Relaxed surfaces of CdTlMgAgSe4 (P-42c)

Miller indices refer to the conventional cell with roughly a = 6.1 Å, c = 12.2 Å. A slab's termination, or an adsorbate's site, needn't be the most stable one. Unless it was free, the lattice is the bulk crystal's, which may come from another functional.

A (102) slab (6 Ag, 6 Cd, 6 Mg, 24 Se and 6 Tl atoms), relaxed in r2SCAN with the first 16 atoms held:
48
Lattice="6.0997 0 0 0 17.2466 0 0 0 25.3002" pbc="T T F"
Se 1.479 17.209 11.512
Tl 3.05 2.145 11.562
Se 1.541 4.373 11.567
Mg 3.05 6.457 11.562
Se 1.541 8.542 11.556
Tl 3.05 10.769 11.562
Se 1.479 12.952 11.611
Ag 3.05 15.08 11.562
Se 4.559 6.45 13.646
Ag 0 4.3 13.717
Cd 0 8.611 13.717
Se 4.621 10.817 13.745
Mg 0 12.923 13.717
Se 4.621 15.029 13.69
Cd 0 17.235 13.717
Se 4.559 2.15 13.789
Se 1.514 8.69 6.86
Se 1.328 4.365 7.041
Se 1.497 12.88 7.175
Se 1.339 17.216 7.151
Mg 2.694 10.718 7.75
Ag 2.467 2.195 7.782
Tl 2.621 6.497 7.778
Tl 2.68 15.144 7.919
Ag 0.318 8.578 9.201
Se 4.58 2.125 9.327
Se 4.62 10.647 9.345
Mg 0.035 0.091 9.374
Cd 0.029 4.276 9.365
Cd 0.008 12.827 9.405
Se 4.627 6.535 9.495
Se 4.751 15.119 9.508
Se 1.628 4.216 15.786
Se 1.587 8.754 15.835
Se 1.559 12.83 15.755
Se 1.524 0.055 15.872
Tl 3.02 6.486 15.899
Mg 3.127 2.077 16.005
Tl 3.055 15.1 15.964
Ag 3.358 10.85 16.177
Cd 5.7 4.247 17.421
Mg 5.776 8.698 17.508
Cd 5.695 12.832 17.507
Ag 5.561 17.222 17.49
Se 4.444 2.179 18.133
Se 4.571 6.532 18.058
Se 4.437 14.998 18.182
Se 4.642 10.686 18.41

A (101) slab (8 Ag, 8 Cd, 8 Mg, 32 Se and 8 Tl atoms), relaxed in r2SCAN:
64
Lattice="12.1994 0 0 0 13.6318 0 0 0 25.3099" pbc="T T F"
Se 1.299 6.101 7.735
Se 10.419 12.937 7.716
Se 7.727 6.314 7.82
Se 4.976 13.458 7.955
Ag 3 7.806 8.236
Ag 12.143 0.919 8.357
Se 7.366 1.915 9.032
Tl 8.605 4.241 9.008
Se 10.621 8.824 9.042
Cd 11.732 11.168 9.029
Cd 5.834 11.399 9.024
Tl 2.784 4.499 9.122
Se 4.811 8.99 9.41
Se 1.786 2.074 9.525
Mg 9.047 0.049 9.731
Mg 6.307 6.898 9.785
Mg 12.136 6.936 9.845
Mg 3.413 0.074 9.868
Se 1.728 11.726 10.369
Se 10.828 4.813 10.54
Se 4.81 4.903 10.702
Se 7.755 11.648 10.768
Tl 9.203 9.415 11.216
Cd 6.145 2.568 11.276
Cd 12.148 2.713 11.418
Tl 3.013 9.602 11.413
Se 10.604 0.619 11.78
Se 7.639 7.368 11.946
Se 1.472 7.462 11.912
Se 4.651 0.58 12.087
Ag 0.151 12.316 12.411
Ag 9.261 5.344 12.582
Ag 3.161 5.55 12.728
Ag 6.25 12.21 12.898
Se 10.751 10.315 13.223
Se 7.572 3.433 13.398
Se 1.539 3.527 13.364
Se 4.504 10.276 13.53
Tl 9.113 1.293 13.897
Cd 6.048 8.182 13.892
Cd 0.046 8.327 14.034
Tl 3.103 1.48 14.094
Se 1.655 12.879 14.542
Se 10.91 5.992 14.608
Se 4.728 6.081 14.77
Se 7.828 12.801 14.941
Mg 9.513 10.821 15.442
Mg 0.207 3.997 15.525
Mg 6.036 3.959 15.465
Mg 2.947 10.846 15.579
Se 7.885 8.821 15.785
Se 10.911 1.905 15.9
Tl 8.884 6.396 16.188
Se 4.521 2.071 16.268
Tl 2.505 6.654 16.302
Se 1.266 8.98 16.278
Cd 11.934 13.128 16.286
Cd 5.632 13.359 16.281
Ag 6.043 9.976 16.953
Ag 9.1 3.089 17.074
Se 11.075 11.069 17.355
Se 1.627 4.581 17.49
Se 7.398 4.794 17.575
Se 4.32 11.59 17.594

A (110) slab (6 Ag, 6 Cd, 6 Mg, 24 Se and 6 Tl atoms), relaxed in r2SCAN with the first 16 atoms held:
48
Lattice="8.6262 0 0 0 12.191 0 0 0 25.2482" pbc="T T F"
Se 6.491 4.517 11.513
Se 2.135 10.613 11.513
Cd 0 0 11.557
Tl 4.313 0 11.557
Se 2.135 4.517 11.601
Cd 0 6.095 11.557
Tl 4.313 6.095 11.557
Se 6.491 10.613 11.601
Se 0.044 1.578 13.692
Se 4.269 1.578 13.735
Mg 2.157 3.048 13.714
Ag 6.47 3.048 13.714
Se 4.357 7.674 13.735
Se 8.582 7.674 13.692
Ag 2.157 9.143 13.714
Mg 6.47 9.143 13.714
Se 2.191 4.457 6.831
Se 6.435 10.553 6.831
Se 6.481 4.382 7.181
Se 2.145 10.477 7.181
Tl 0.096 5.687 7.792
Cd 4.276 5.664 7.776
Cd 4.35 11.76 7.776
Tl 8.53 11.782 7.792
Ag 2.203 3.35 9.238
Ag 6.423 9.445 9.238
Se 4.311 1.612 9.34
Se 4.316 7.708 9.34
Se 0.048 1.648 9.423
Mg 6.465 3.018 9.406
Se 8.578 7.744 9.423
Mg 2.162 9.113 9.406
Se 2.217 4.594 15.741
Se 6.41 10.689 15.741
Se 6.436 4.596 15.842
Se 2.191 10.691 15.842
Tl 8.61 0.024 15.978
Tl 0.016 6.12 15.978
Cd 4.298 0.125 16.077
Cd 4.328 6.221 16.077
Ag 2.19 2.623 17.437
Ag 6.436 8.719 17.437
Mg 6.468 2.697 17.525
Mg 2.159 8.792 17.525
Se 8.591 1.487 18.14
Se 0.035 7.582 18.14
Se 4.382 1.551 18.205
Se 4.244 7.646 18.205

A (210) slab (8 Ag, 8 Cd, 8 Mg, 32 Se and 8 Tl atoms), relaxed in r2SCAN with the first 24 atoms held:
64
Lattice="12.191 0 0 0 13.6393 0 0 0 26.0285" pbc="T T F"
Se 7.674 6.089 11.333
Se 4.517 12.951 11.278
Se 1.578 6.173 11.361
Se 10.613 12.923 11.362
Tl 0 1.364 12.009
Tl 6.095 1.364 12.009
Mg 3.048 8.184 12.009
Ag 9.143 8.184 12.009
Se 4.517 3.416 12.739
Se 10.613 3.444 12.656
Se 1.578 10.194 12.657
Se 7.674 10.278 12.684
Cd 0 5.456 13.373
Cd 6.095 5.456 13.373
Ag 3.048 12.275 13.373
Mg 9.143 12.275 13.373
Se 4.517 7.495 14.006
Se 7.674 0.633 14.061
Se 1.578 0.717 14.089
Se 10.613 7.467 14.09
Mg 3.048 2.728 14.737
Ag 9.143 2.728 14.737
Tl 0 9.548 14.737
Tl 6.095 9.548 14.737
Se 5.168 0.07 7.591
Se 11.43 13.606 7.601
Se 4.535 4.694 8.189
Se 6.917 12.175 8.243
Se 0.991 12.164 8.4
Cd 5.777 2.458 8.523
Se 10.601 4.634 8.545
Cd 11.882 2.34 8.596
Ag 9.13 13.39 9.128
Mg 3.037 13.584 9.277
Tl 5.612 6.515 9.73
Tl 11.722 6.727 9.783
Se 10.482 8.97 9.771
Se 4.475 8.863 9.933
Se 7.836 2.008 10.017
Se 1.815 2.096 10.072
Ag 3.335 4.28 10.525
Mg 9.151 4.079 10.638
Cd 12.169 10.895 10.609
Cd 6.15 10.973 10.554
Se 1.532 4.672 15.384
Se 7.556 4.766 15.446
Se 4.523 11.62 15.45
Se 10.515 11.673 15.472
Mg 8.674 6.965 15.616
Ag 2.574 6.995 15.722
Cd 0.111 0.07 16.181
Cd 6.01 0.13 16.21
Se 4.663 2.372 16.672
Se 10.728 2.112 16.795
Se 7.332 8.631 16.892
Se 1.318 8.887 16.922
Tl 5.102 5.458 17.017
Ag 8.391 10.981 16.993
Mg 2.577 11.065 16.98
Mg 9.269 0.164 17.059
Ag 2.972 0.844 17.595
Tl 0.987 3.299 18.029
Se 1.348 12.783 18.311
Se 7.359 12.951 18.289
